Relaxed structures from a DFT study of an adlayer of CN on Al-terminated θ-CuAl2(001)

They can include metastable forms and reference structures, such as a clean host or a free molecule. Learned potentials proposed many of the starting structures, and made any amorphous part.

A slab (Al64C10Cu24N10), relaxed in rev-vdW-DF2 with the first 48 atoms held:
108
Lattice="12.0884 0 0 0 12.0884 0 0 0 25" pbc="T T F"
Al 3.979 0.957 6
Al 10.023 0.957 6
Al 0.957 2.065 6
Al 7.001 2.065 6
Al 5.088 3.979 6
Al 11.132 3.979 6
Al 2.065 5.088 6
Al 8.11 5.088 6
Al 3.979 7.001 6
Al 10.023 7.001 6
Al 0.957 8.11 6
Al 7.001 8.11 6
Al 5.088 10.023 6
Al 11.132 10.023 6
Al 2.065 11.132 6
Al 8.11 11.132 6
Cu 0 0 7.218
Cu 6.044 0 7.218
Cu 3.022 3.022 7.218
Cu 9.066 3.022 7.218
Cu 0 6.044 7.218
Cu 6.044 6.044 7.218
Cu 3.022 9.066 7.218
Cu 9.066 9.066 7.218
Al 2.065 0.957 8.435
Al 8.11 0.957 8.435
Al 5.088 2.065 8.435
Al 11.132 2.065 8.435
Al 0.957 3.979 8.435
Al 7.001 3.979 8.435
Al 3.979 5.088 8.435
Al 10.023 5.088 8.435
Al 2.065 7.001 8.435
Al 8.11 7.001 8.435
Al 5.088 8.11 8.435
Al 11.132 8.11 8.435
Al 0.957 10.023 8.435
Al 7.001 10.023 8.435
Al 3.979 11.132 8.435
Al 10.023 11.132 8.435
Cu 0 0 9.653
Cu 6.044 0 9.653
Cu 3.022 3.022 9.653
Cu 9.066 3.022 9.653
Cu 0 6.044 9.653
Cu 6.044 6.044 9.653
Cu 3.022 9.066 9.653
Cu 9.066 9.066 9.653
Al 4.061 1.004 10.732
Al 8.17 5.147 10.677
Al 2.11 5.151 10.71
Al 9.987 0.975 10.793
Al 4.017 7.052 10.849
Al 6.929 8.12 10.831
Al 11.168 9.905 10.804
Al 7.009 2.08 10.864
Al 11.245 3.881 10.894
Al 5.17 3.966 10.851
Al 10.068 6.998 10.856
Al 0.949 8.023 10.876
Al 8.019 11.083 10.938
Al 1.998 11.2 10.935
Al 5.08 10.073 10.962
Al 1.031 1.94 11.076
Cu 3.056 3.126 12.037
Cu 9.038 9.028 11.988
Cu 2.913 9.162 11.989
Cu 11.872 11.899 12.02
C 2.535 0.854 12.117
Cu 9.142 3.045 12.092
Cu 5.967 0.013 12.198
Cu 6.048 6.139 12.175
Cu 12.034 6.101 12.242
Al 8.134 0.9 13.02
Al 3.873 5.176 12.987
Al 1.085 4.159 13.139
Al 7.401 4.323 13.15
Al 4.554 1.701 13.301
Al 10.052 5.036 13.346
N 2.905 0.672 13.595
Al 4.943 7.963 13.603
Al 0.592 9.988 13.637
Al 6.664 10.085 13.601
Al 9.811 11.073 13.604
Al 10.99 7.947 13.694
Al 1.937 6.761 13.835
Al 3.807 11.123 13.841
Al 10.416 1.963 13.899
Al 7.918 6.761 13.898
N 9.087 8.247 13.921
N 3.054 8.311 13.886
C 8.581 9.541 13.912
C 2.554 9.601 13.949
C 11.679 11.648 13.997
N 11.889 0.891 14.348
Al 1.478 1.615 14.294
C 6.372 3.33 14.574
N 5.47 2.587 14.759
C 1.502 3.66 15.095
C 10.414 3.506 15.19
C 5.936 7.288 15.307
C 5.697 10.89 15.267
N 10.299 4.66 15.439
C 12.05 7.245 15.355
N 1.059 6.878 15.61
N 4.66 11.325 15.648
N 7 6.892 15.654
N 1.785 2.757 15.835

A slab (Al64C10Cu24N10), relaxed in rev-vdW-DF2 with the first 48 atoms held:
108
Lattice="12.0884 0 0 0 12.0884 0 0 0 25" pbc="T T F"
Al 3.979 0.957 6
Al 10.023 0.957 6
Al 0.957 2.065 6
Al 7.001 2.065 6
Al 5.088 3.979 6
Al 11.132 3.979 6
Al 2.065 5.088 6
Al 8.11 5.088 6
Al 3.979 7.001 6
Al 10.023 7.001 6
Al 0.957 8.11 6
Al 7.001 8.11 6
Al 5.088 10.023 6
Al 11.132 10.023 6
Al 2.065 11.132 6
Al 8.11 11.132 6
Cu 0 0 7.218
Cu 6.044 0 7.218
Cu 3.022 3.022 7.218
Cu 9.066 3.022 7.218
Cu 0 6.044 7.218
Cu 6.044 6.044 7.218
Cu 3.022 9.066 7.218
Cu 9.066 9.066 7.218
Al 2.065 0.957 8.435
Al 8.11 0.957 8.435
Al 5.088 2.065 8.435
Al 11.132 2.065 8.435
Al 0.957 3.979 8.435
Al 7.001 3.979 8.435
Al 3.979 5.088 8.435
Al 10.023 5.088 8.435
Al 2.065 7.001 8.435
Al 8.11 7.001 8.435
Al 5.088 8.11 8.435
Al 11.132 8.11 8.435
Al 0.957 10.023 8.435
Al 7.001 10.023 8.435
Al 3.979 11.132 8.435
Al 10.023 11.132 8.435
Cu 0 0 9.653
Cu 6.044 0 9.653
Cu 3.022 3.022 9.653
Cu 9.066 3.022 9.653
Cu 0 6.044 9.653
Cu 6.044 6.044 9.653
Cu 3.022 9.066 9.653
Cu 9.066 9.066 9.653
Al 4.071 0.999 10.733
Al 8.151 5.128 10.701
Al 8.143 11.189 10.715
Al 10.012 0.994 10.819
Al 5.119 3.947 10.846
Al 2.058 5.082 10.795
Al 3.971 6.996 10.785
Al 10.023 6.983 10.806
Al 11.119 9.914 10.82
Al 7.062 2.113 10.878
Al 11.258 3.87 10.895
Al 0.943 8.026 10.896
Al 2.026 11.158 10.892
Al 1.068 1.903 11.011
Al 6.923 8.096 10.958
Al 5.109 10.117 11.076
Cu 3.085 3.049 12.009
Cu 3.021 9.135 12.04
Cu 11.909 11.925 12.014
Cu 6.071 0.176 12.107
C 2.521 0.792 12.1
Cu 9.123 3.077 12.073
Cu 5.915 5.967 12.147
Cu 12.076 5.98 12.156
Cu 8.974 8.971 12.198
Al 1.048 3.908 13.164
Al 7.391 4.412 13.232
Al 7.172 10.343 13.16
Al 8.052 1.005 13.332
Al 10.03 5.14 13.324
Al 9.763 11.02 13.317
Al 4.491 1.527 13.368
Al 8.035 7.022 13.403
Al 10.871 7.857 13.396
Al 3.87 4.757 13.517
Al 0.495 9.837 13.479
N 2.817 0.527 13.559
Al 10.69 2.062 13.635
Al 4.516 7.36 13.579
Al 3.523 10.9 13.833
N 2.792 8.043 13.944
C 11.599 11.478 13.948
Al 1.707 6.454 13.978
C 2.347 9.335 13.988
N 11.879 0.712 14.166
Al 1.458 1.52 14.457
C 7.346 3.048 14.719
C 5.939 10.499 14.759
C 4.512 2.878 14.885
C 6 7.598 14.949
N 7.46 1.92 15.058
C 10.551 3.477 15.089
N 7.166 7.542 15.15
C 11.738 7.298 15.203
N 4.884 10.788 15.212
N 4.491 3.981 15.32
N 10.299 4.615 15.302
N 0.66 6.822 15.607
N 1.895 1.607 16.23
C 2.184 1.681 17.375

A slab (Al64C12Cu24N12), relaxed in rev-vdW-DF2 with the first 48 atoms held:
112
Lattice="12.0884 0 0 0 12.0884 0 0 0 25" pbc="T T F"
Al 3.979 0.957 6
Al 10.023 0.957 6
Al 0.957 2.065 6
Al 7.001 2.065 6
Al 5.088 3.979 6
Al 11.132 3.979 6
Al 2.065 5.088 6
Al 8.11 5.088 6
Al 3.979 7.001 6
Al 10.023 7.001 6
Al 0.957 8.11 6
Al 7.001 8.11 6
Al 5.088 10.023 6
Al 11.132 10.023 6
Al 2.065 11.132 6
Al 8.11 11.132 6
Cu 0 0 7.218
Cu 6.044 0 7.218
Cu 3.022 3.022 7.218
Cu 9.066 3.022 7.218
Cu 0 6.044 7.218
Cu 6.044 6.044 7.218
Cu 3.022 9.066 7.218
Cu 9.066 9.066 7.218
Al 2.065 0.957 8.435
Al 8.11 0.957 8.435
Al 5.088 2.065 8.435
Al 11.132 2.065 8.435
Al 0.957 3.979 8.435
Al 7.001 3.979 8.435
Al 3.979 5.088 8.435
Al 10.023 5.088 8.435
Al 2.065 7.001 8.435
Al 8.11 7.001 8.435
Al 5.088 8.11 8.435
Al 11.132 8.11 8.435
Al 0.957 10.023 8.435
Al 7.001 10.023 8.435
Al 3.979 11.132 8.435
Al 10.023 11.132 8.435
Cu 0 0 9.653
Cu 6.044 0 9.653
Cu 3.022 3.022 9.653
Cu 9.066 3.022 9.653
Cu 0 6.044 9.653
Cu 6.044 6.044 9.653
Cu 3.022 9.066 9.653
Cu 9.066 9.066 9.653
Al 3.895 0.87 10.712
Al 6.936 2.117 10.667
Al 2.143 5.144 10.722
Al 0.973 2.099 10.822
Al 8.122 5.13 10.791
Al 10.039 7.002 10.784
Al 5.17 10.014 10.822
Al 1.954 11.042 10.755
Al 9.965 1.002 10.887
Al 5.087 4.005 10.914
Al 11.188 4.02 10.909
Al 4.037 7.015 10.859
Al 0.926 8.136 10.889
Al 7.016 8.068 10.884
Al 11.123 10.056 10.856
Al 8.048 11.201 10.948
Cu 12.035 0.02 12.026
Cu 3.042 9.158 11.999
Cu 9.117 9.153 11.993
Cu 3.037 3.02 12.134
Cu 9.144 3.17 12.069
Cu 0.085 6.126 12.14
Cu 6.108 6.035 12.209
Cu 6 12.031 12.231
C 3.906 1.005 12.717
Al 7.818 1.439 13.129
Al 1.266 4.33 13.243
Al 5.318 2.294 13.252
Al 11.111 2.388 13.293
Al 4.024 5.079 13.329
Al 9.992 5.256 13.288
Al 7.323 4.174 13.392
Al 6.883 9.895 13.448
Al 1.793 10.928 13.517
Al 2.105 6.9 13.649
Al 11.078 7.668 13.643
Al 5.189 7.847 13.634
N 3.068 0.32 13.759
Al 7.989 6.921 13.844
N 3.371 8.315 13.846
N 8.411 8.794 13.841
N 0.169 1.032 13.923
Al 1.914 1.741 14.034
C 9.767 9.098 13.961
C 3.167 9.64 14.024
C 0.073 11.72 14.027
Al 4.444 11.163 14.105
Al 10.466 10.867 14.269
C 8.717 0.658 14.728
C 4.715 3.353 14.924
C 10.805 3.654 14.855
C 0.364 7.633 15.129
C 1.514 3.653 15.191
N 4.467 4.47 15.236
N 10.589 4.752 15.249
C 7.602 3.848 15.322
C 6.375 10.789 15.314
C 6.111 7.246 15.381
N 9.376 11.998 15.359
N 1.388 7.209 15.543
N 7.21 6.942 15.704
N 1.795 2.657 15.78
N 5.44 11.347 15.792
N 7.76 3.38 16.382

A slab (Al64C12Cu24N12), relaxed in rev-vdW-DF2 with the first 48 atoms held:
112
Lattice="12.0884 0 0 0 12.0884 0 0 0 25" pbc="T T F"
Al 3.979 0.957 6
Al 10.023 0.957 6
Al 0.957 2.065 6
Al 7.001 2.065 6
Al 5.088 3.979 6
Al 11.132 3.979 6
Al 2.065 5.088 6
Al 8.11 5.088 6
Al 3.979 7.001 6
Al 10.023 7.001 6
Al 0.957 8.11 6
Al 7.001 8.11 6
Al 5.088 10.023 6
Al 11.132 10.023 6
Al 2.065 11.132 6
Al 8.11 11.132 6
Cu 0 0 7.218
Cu 6.044 0 7.218
Cu 3.022 3.022 7.218
Cu 9.066 3.022 7.218
Cu 0 6.044 7.218
Cu 6.044 6.044 7.218
Cu 3.022 9.066 7.218
Cu 9.066 9.066 7.218
Al 2.065 0.957 8.435
Al 8.11 0.957 8.435
Al 5.088 2.065 8.435
Al 11.132 2.065 8.435
Al 0.957 3.979 8.435
Al 7.001 3.979 8.435
Al 3.979 5.088 8.435
Al 10.023 5.088 8.435
Al 2.065 7.001 8.435
Al 8.11 7.001 8.435
Al 5.088 8.11 8.435
Al 11.132 8.11 8.435
Al 0.957 10.023 8.435
Al 7.001 10.023 8.435
Al 3.979 11.132 8.435
Al 10.023 11.132 8.435
Cu 0 0 9.653
Cu 6.044 0 9.653
Cu 3.022 3.022 9.653
Cu 9.066 3.022 9.653
Cu 0 6.044 9.653
Cu 6.044 6.044 9.653
Cu 3.022 9.066 9.653
Cu 9.066 9.066 9.653
Al 3.907 0.799 10.583
Al 8.054 5.006 10.662
Al 2.118 5.198 10.723
Al 9.943 6.911 10.705
Al 10.058 0.999 10.83
Al 11.372 3.81 10.762
Al 6.965 8.127 10.807
Al 11.13 9.914 10.759
Al 1.905 11.031 10.79
Al 8.122 11.206 10.815
Al 7.09 2.078 10.943
Al 5.095 4.038 10.907
Al 4.059 7.079 10.88
Al 5.156 10.084 10.874
Al 1.218 1.837 11.028
Al 1.01 8.06 10.972
Cu 8.975 9.13 11.973
Cu 3.032 9.267 12.024
Cu 11.952 11.912 12
Cu 9.333 3.11 12.087
Cu 2.871 3.342 12.175
Cu 0.022 6.061 12.171
Cu 6.191 6.187 12.22
Cu 6.173 12.077 12.229
C 2.937 1.273 12.294
C 10.127 6.749 12.694
Al 4.926 1.978 12.794
Al 7.912 4.761 13.233
Al 11.178 8.374 13.23
Al 8.124 1.031 13.348
Al 4.144 5.261 13.275
Al 1.46 4.716 13.544
N 2.882 0.581 13.639
Al 2.186 7.201 13.614
Al 5.217 8.058 13.594
Al 6.89 10.154 13.637
Al 10.684 4.841 13.656
Al 1.642 11.105 13.653
N 9.303 6.097 13.763
Al 10.146 11.452 13.775
Al 10.532 2.076 13.939
N 3.434 8.598 13.923
N 8.444 9.106 13.945
C 9.737 9.57 13.893
Al 4.391 11.501 13.932
Al 7.921 7.311 14.024
C 3.17 9.923 14.01
C 12.019 12.042 14.04
N 0.112 1.337 14.234
Al 1.816 2.009 14.207
C 4.801 3.148 14.451
C 7.626 3.333 14.636
C 0.359 8.131 14.776
N 7.52 2.189 14.92
N 4.77 4.229 14.934
C 1.717 3.89 15.397
C 6.033 7.379 15.429
N 1.221 7.604 15.393
C 6.205 11.001 15.435
C 10.516 3.425 15.466
N 10.804 4.524 15.792
N 7.113 7.06 15.808
N 5.24 11.61 15.752
N 1.958 2.883 15.984

A slab (Al64C12Cu24N12), relaxed in rev-vdW-DF2 with the first 48 atoms held:
112
Lattice="12.0884 0 0 0 12.0884 0 0 0 25" pbc="T T F"
Al 3.979 0.957 6
Al 10.023 0.957 6
Al 0.957 2.065 6
Al 7.001 2.065 6
Al 5.088 3.979 6
Al 11.132 3.979 6
Al 2.065 5.088 6
Al 8.11 5.088 6
Al 3.979 7.001 6
Al 10.023 7.001 6
Al 0.957 8.11 6
Al 7.001 8.11 6
Al 5.088 10.023 6
Al 11.132 10.023 6
Al 2.065 11.132 6
Al 8.11 11.132 6
Cu 0 0 7.218
Cu 6.044 0 7.218
Cu 3.022 3.022 7.218
Cu 9.066 3.022 7.218
Cu 0 6.044 7.218
Cu 6.044 6.044 7.218
Cu 3.022 9.066 7.218
Cu 9.066 9.066 7.218
Al 2.065 0.957 8.435
Al 8.11 0.957 8.435
Al 5.088 2.065 8.435
Al 11.132 2.065 8.435
Al 0.957 3.979 8.435
Al 7.001 3.979 8.435
Al 3.979 5.088 8.435
Al 10.023 5.088 8.435
Al 2.065 7.001 8.435
Al 8.11 7.001 8.435
Al 5.088 8.11 8.435
Al 11.132 8.11 8.435
Al 0.957 10.023 8.435
Al 7.001 10.023 8.435
Al 3.979 11.132 8.435
Al 10.023 11.132 8.435
Cu 0 0 9.653
Cu 6.044 0 9.653
Cu 3.022 3.022 9.653
Cu 9.066 3.022 9.653
Cu 0 6.044 9.653
Cu 6.044 6.044 9.653
Cu 3.022 9.066 9.653
Cu 9.066 9.066 9.653
Al 3.923 0.87 10.714
Al 6.938 2.113 10.671
Al 2.122 5.14 10.75
Al 0.917 2.121 10.759
Al 8.116 5.136 10.793
Al 10.035 7.006 10.781
Al 1.952 11.052 10.763
Al 9.988 1.033 10.885
Al 5.062 4.002 10.925
Al 11.158 4.055 10.913
Al 4.017 7.019 10.853
Al 6.999 8.081 10.873
Al 0.915 8.155 10.874
Al 5.155 10.044 10.861
Al 11.109 10.074 10.863
Al 8.123 11.182 10.871
Cu 12.029 0.036 12.029
Cu 9.117 9.131 11.996
Cu 3.013 9.177 11.999
Cu 2.894 3.079 12.136
Cu 9.134 3.174 12.078
Cu 0.041 6.179 12.141
Cu 6.082 6.04 12.197
Cu 6.164 11.982 12.206
C 3.574 1.214 12.654
Al 5.295 2.163 13.125
Al 7.839 1.441 13.153
Al 11.109 2.423 13.32
Al 1.175 4.397 13.281
Al 3.97 5.104 13.305
Al 9.966 5.266 13.303
Al 7.259 4.156 13.356
Al 6.879 9.876 13.457
Al 1.77 10.948 13.548
Al 5.163 7.851 13.62
N 3.045 0.341 13.744
Al 2.08 6.945 13.654
Al 11.061 7.689 13.67
Al 7.959 6.912 13.85
N 3.355 8.351 13.848
N 8.397 8.782 13.84
N 0.158 1.057 13.934
C 9.746 9.112 13.969
C 3.171 9.676 14.021
Al 4.467 11.201 14.02
C 0.044 11.742 14.027
Al 1.898 1.764 14.067
Al 10.438 10.887 14.28
C 8.708 0.66 14.77
C 4.745 3.228 14.831
C 10.777 3.679 14.889
N 4.469 4.347 15.108
C 0.353 7.676 15.149
C 1.5 3.709 15.21
C 7.559 3.836 15.284
N 10.563 4.782 15.272
C 6.349 10.747 15.324
C 6.072 7.237 15.37
N 9.366 12.007 15.409
N 1.381 7.263 15.561
N 7.167 6.929 15.702
N 1.815 2.707 15.772
N 5.409 11.316 15.773
N 7.739 3.366 16.339

A slab (Al64C12Cu24N12), relaxed in rev-vdW-DF2 with the first 48 atoms held:
112
Lattice="12.0884 0 0 0 12.0884 0 0 0 25" pbc="T T F"
Al 3.979 0.957 6
Al 10.023 0.957 6
Al 0.957 2.065 6
Al 7.001 2.065 6
Al 5.088 3.979 6
Al 11.132 3.979 6
Al 2.065 5.088 6
Al 8.11 5.088 6
Al 3.979 7.001 6
Al 10.023 7.001 6
Al 0.957 8.11 6
Al 7.001 8.11 6
Al 5.088 10.023 6
Al 11.132 10.023 6
Al 2.065 11.132 6
Al 8.11 11.132 6
Cu 0 0 7.218
Cu 6.044 0 7.218
Cu 3.022 3.022 7.218
Cu 9.066 3.022 7.218
Cu 0 6.044 7.218
Cu 6.044 6.044 7.218
Cu 3.022 9.066 7.218
Cu 9.066 9.066 7.218
Al 2.065 0.957 8.435
Al 8.11 0.957 8.435
Al 5.088 2.065 8.435
Al 11.132 2.065 8.435
Al 0.957 3.979 8.435
Al 7.001 3.979 8.435
Al 3.979 5.088 8.435
Al 10.023 5.088 8.435
Al 2.065 7.001 8.435
Al 8.11 7.001 8.435
Al 5.088 8.11 8.435
Al 11.132 8.11 8.435
Al 0.957 10.023 8.435
Al 7.001 10.023 8.435
Al 3.979 11.132 8.435
Al 10.023 11.132 8.435
Cu 0 0 9.653
Cu 6.044 0 9.653
Cu 3.022 3.022 9.653
Cu 9.066 3.022 9.653
Cu 0 6.044 9.653
Cu 6.044 6.044 9.653
Cu 3.022 9.066 9.653
Cu 9.066 9.066 9.653
Al 3.899 0.866 10.71
Al 6.947 2.115 10.67
Al 2.144 5.146 10.724
Al 5.156 10.009 10.742
Al 1.956 11.023 10.748
Al 0.971 2.098 10.812
Al 8.129 5.115 10.803
Al 10.032 6.999 10.784
Al 11.127 10.056 10.849
Al 9.983 1.006 10.894
Al 5.087 3.995 10.908
Al 11.185 4.025 10.914
Al 4.043 7.008 10.91
Al 0.923 8.138 10.908
Al 7.015 8.057 10.851
Al 8.071 11.224 10.896
Cu 12.046 0.003 12.029
Cu 3.083 9.093 12.007
Cu 9.113 9.166 11.974
Cu 3.033 3.012 12.141
Cu 9.16 3.139 12.081
Cu 0.054 6.125 12.144
Cu 6.131 6.002 12.222
Cu 6.004 12.016 12.233
C 3.91 1.038 12.703
Al 7.81 1.417 13.148
Al 6.784 9.77 13.131
Al 5.332 2.299 13.262
Al 11.17 2.322 13.258
Al 1.283 4.357 13.262
Al 3.994 5.09 13.322
Al 9.991 5.224 13.295
Al 7.345 4.151 13.406
Al 1.891 10.947 13.466
Al 2.05 6.947 13.669
Al 11 7.643 13.659
N 3.155 0.29 13.755
Al 8.019 6.947 13.847
Al 5.196 7.677 13.789
N 8.366 8.846 13.814
N 0.251 0.978 13.908
C 3.379 8.411 13.904
C 9.726 9.123 13.941
Al 1.993 1.706 14.049
C 0.146 11.663 14.035
N 3.205 9.739 14.059
Al 4.548 11.126 14.209
Al 10.506 10.854 14.274
C 8.681 0.603 14.745
C 10.832 3.57 14.832
C 4.721 3.38 14.912
C 1.526 3.631 15.189
N 4.458 4.49 15.235
N 10.592 4.667 15.21
C 0.246 7.576 15.17
C 7.616 3.865 15.336
N 9.386 11.964 15.345
C 6.271 7.189 15.457
N 1.293 7.211 15.581
N 1.829 2.638 15.768
N 7.382 6.938 15.774
N 5.287 11.45 15.85
N 7.773 3.442 16.415
C 5.934 11.605 16.829

A slab (Al64C14Cu24N14), relaxed in rev-vdW-DF2 with the first 48 atoms held:
116
Lattice="12.0884 0 0 0 12.0884 0 0 0 25" pbc="T T F"
Al 3.979 0.957 6
Al 10.023 0.957 6
Al 0.957 2.065 6
Al 7.001 2.065 6
Al 5.088 3.979 6
Al 11.132 3.979 6
Al 2.065 5.088 6
Al 8.11 5.088 6
Al 3.979 7.001 6
Al 10.023 7.001 6
Al 0.957 8.11 6
Al 7.001 8.11 6
Al 5.088 10.023 6
Al 11.132 10.023 6
Al 2.065 11.132 6
Al 8.11 11.132 6
Cu 0 0 7.218
Cu 6.044 0 7.218
Cu 3.022 3.022 7.218
Cu 9.066 3.022 7.218
Cu 0 6.044 7.218
Cu 6.044 6.044 7.218
Cu 3.022 9.066 7.218
Cu 9.066 9.066 7.218
Al 2.065 0.957 8.435
Al 8.11 0.957 8.435
Al 5.088 2.065 8.435
Al 11.132 2.065 8.435
Al 0.957 3.979 8.435
Al 7.001 3.979 8.435
Al 3.979 5.088 8.435
Al 10.023 5.088 8.435
Al 2.065 7.001 8.435
Al 8.11 7.001 8.435
Al 5.088 8.11 8.435
Al 11.132 8.11 8.435
Al 0.957 10.023 8.435
Al 7.001 10.023 8.435
Al 3.979 11.132 8.435
Al 10.023 11.132 8.435
Cu 0 0 9.653
Cu 6.044 0 9.653
Cu 3.022 3.022 9.653
Cu 9.066 3.022 9.653
Cu 0 6.044 9.653
Cu 6.044 6.044 9.653
Cu 3.022 9.066 9.653
Cu 9.066 9.066 9.653
Al 3.979 0.925 10.716
Al 10.015 0.944 10.735
Al 2.212 5.179 10.708
Al 5.154 4.016 10.839
Al 11.17 4.034 10.817
Al 8.189 5.214 10.844
Al 6.959 8.123 10.765
Al 7.009 2.034 10.888
Al 0.946 2.062 10.881
Al 0.905 8.06 10.873
Al 5.026 10.027 10.933
Al 11.089 10.038 10.855
Al 1.98 11.21 10.852
Al 8.046 11.193 10.857
Al 10.21 7.127 11.082
Al 4.171 7.133 11.188
Cu 3.078 2.993 11.924
Cu 9.107 3.06 11.931
Cu 8.936 9.194 12.039
Cu 2.762 9.207 12.065
Cu 5.976 0.045 12.183
Cu 12.013 0.064 12.173
Cu 0.288 5.843 12.203
Cu 6.162 5.882 12.341
Al 3.682 11.233 13.097
Al 0.562 9.796 13.227
Al 9.857 11.14 13.174
C 4.253 6.755 13.312
Al 6.814 10.033 13.32
Al 2.2 7.261 13.429
Al 7.67 7.597 13.386
Al 7.883 0.966 13.62
Al 1.756 0.961 13.706
N 10.023 2.933 13.729
C 2.534 2.796 13.845
N 3.924 2.868 13.757
Al 1.781 4.637 13.848
Al 10.858 4.64 13.807
C 8.633 2.803 13.863
Al 4.72 4.566 13.885
Al 7.769 4.61 13.877
N 3.308 5.741 13.904
Al 4.847 1.247 14.005
Al 10.928 1.302 13.969
N 9.341 5.645 14.202
C 9.326 6.949 14.297
Al 5.277 7.929 14.59
Al 10.795 8.251 14.556
C 3.969 10.171 14.801
C 10.101 10.294 15.011
C 1.14 10.811 14.994
C 7.438 11.716 15.086
N 1.627 7.625 15.252
N 7.106 10.595 15.273
N 1.494 11.892 15.303
C 6.458 4.471 15.419
C 12.084 4.544 15.426
C 0.478 7.848 15.409
N 4.214 9.249 15.49
N 5.338 4.34 15.77
N 1.118 4.544 15.785
C 5.066 1.086 15.931
C 11.026 1.228 15.913
N 10.078 9.524 15.915
C 6.422 7.297 16.05
N 7.252 7.018 16.821
N 5.144 0.986 17.09
N 10.982 1.258 17.078

A slab (Al64C14Cu24N14), relaxed in rev-vdW-DF2 with the first 48 atoms held:
116
Lattice="12.0884 0 0 0 12.0884 0 0 0 25" pbc="T T F"
Al 3.979 0.957 6
Al 10.023 0.957 6
Al 0.957 2.065 6
Al 7.001 2.065 6
Al 5.088 3.979 6
Al 11.132 3.979 6
Al 2.065 5.088 6
Al 8.11 5.088 6
Al 3.979 7.001 6
Al 10.023 7.001 6
Al 0.957 8.11 6
Al 7.001 8.11 6
Al 5.088 10.023 6
Al 11.132 10.023 6
Al 2.065 11.132 6
Al 8.11 11.132 6
Cu 0 0 7.218
Cu 6.044 0 7.218
Cu 3.022 3.022 7.218
Cu 9.066 3.022 7.218
Cu 0 6.044 7.218
Cu 6.044 6.044 7.218
Cu 3.022 9.066 7.218
Cu 9.066 9.066 7.218
Al 2.065 0.957 8.435
Al 8.11 0.957 8.435
Al 5.088 2.065 8.435
Al 11.132 2.065 8.435
Al 0.957 3.979 8.435
Al 7.001 3.979 8.435
Al 3.979 5.088 8.435
Al 10.023 5.088 8.435
Al 2.065 7.001 8.435
Al 8.11 7.001 8.435
Al 5.088 8.11 8.435
Al 11.132 8.11 8.435
Al 0.957 10.023 8.435
Al 7.001 10.023 8.435
Al 3.979 11.132 8.435
Al 10.023 11.132 8.435
Cu 0 0 9.653
Cu 6.044 0 9.653
Cu 3.022 3.022 9.653
Cu 9.066 3.022 9.653
Cu 0 6.044 9.653
Cu 6.044 6.044 9.653
Cu 3.022 9.066 9.653
Cu 9.066 9.066 9.653
Al 3.967 0.925 10.708
Al 10.008 0.931 10.733
Al 2.194 5.164 10.695
Al 5.15 4.034 10.832
Al 11.184 4.034 10.818
Al 8.251 5.216 10.791
Al 6.967 8.084 10.841
Al 0.949 2.056 10.879
Al 7.004 2.053 10.88
Al 0.907 8.086 10.857
Al 5.041 10.016 10.891
Al 11.072 10.039 10.876
Al 1.98 11.2 10.859
Al 8.032 11.174 10.887
Al 4.161 7.109 11.137
Al 10.236 7.155 11.09
Cu 3.078 3.006 11.921
Cu 9.117 3.065 11.922
Cu 2.797 9.208 12.083
Cu 8.886 9.168 12.081
Cu 5.975 0.085 12.157
Cu 12.022 0.067 12.174
Cu 0.288 5.862 12.195
Cu 6.274 5.91 12.283
Al 3.739 11.253 13.074
C 4.111 6.878 13.236
Al 0.615 9.861 13.213
Al 9.852 11.137 13.172
Al 6.697 10.024 13.265
Al 2.063 7.273 13.41
Al 7.883 0.96 13.601
Al 7.686 7.584 13.609
Al 1.785 0.983 13.69
N 10.01 2.92 13.725
C 2.549 2.828 13.848
C 8.622 2.804 13.847
N 3.937 2.92 13.752
Al 4.738 4.631 13.761
Al 10.86 4.617 13.762
Al 1.788 4.663 13.842
Al 7.769 4.611 13.923
N 3.308 5.789 13.863
Al 4.857 1.294 13.979
Al 10.925 1.292 13.968
N 9.361 5.655 14.169
C 9.487 6.952 14.226
Al 4.929 8.217 14.453
Al 10.938 8.247 14.455
C 4.011 10.298 14.845
C 10.096 10.231 14.979
C 1.143 10.888 14.977
C 7.421 11.696 15.04
N 7.101 10.573 15.238
N 1.712 7.634 15.309
N 1.513 11.952 15.322
C 5.924 4.452 15.389
C 12.071 4.548 15.399
C 6.744 7.427 15.41
C 0.561 7.863 15.443
N 4.015 9.454 15.677
N 7.018 4.351 15.819
N 1.102 4.567 15.768
C 5.149 1.229 15.902
C 11.018 1.222 15.913
N 10.091 9.432 15.857
N 5.772 7.325 16.079
N 5.261 1.234 17.064
N 10.97 1.246 17.078
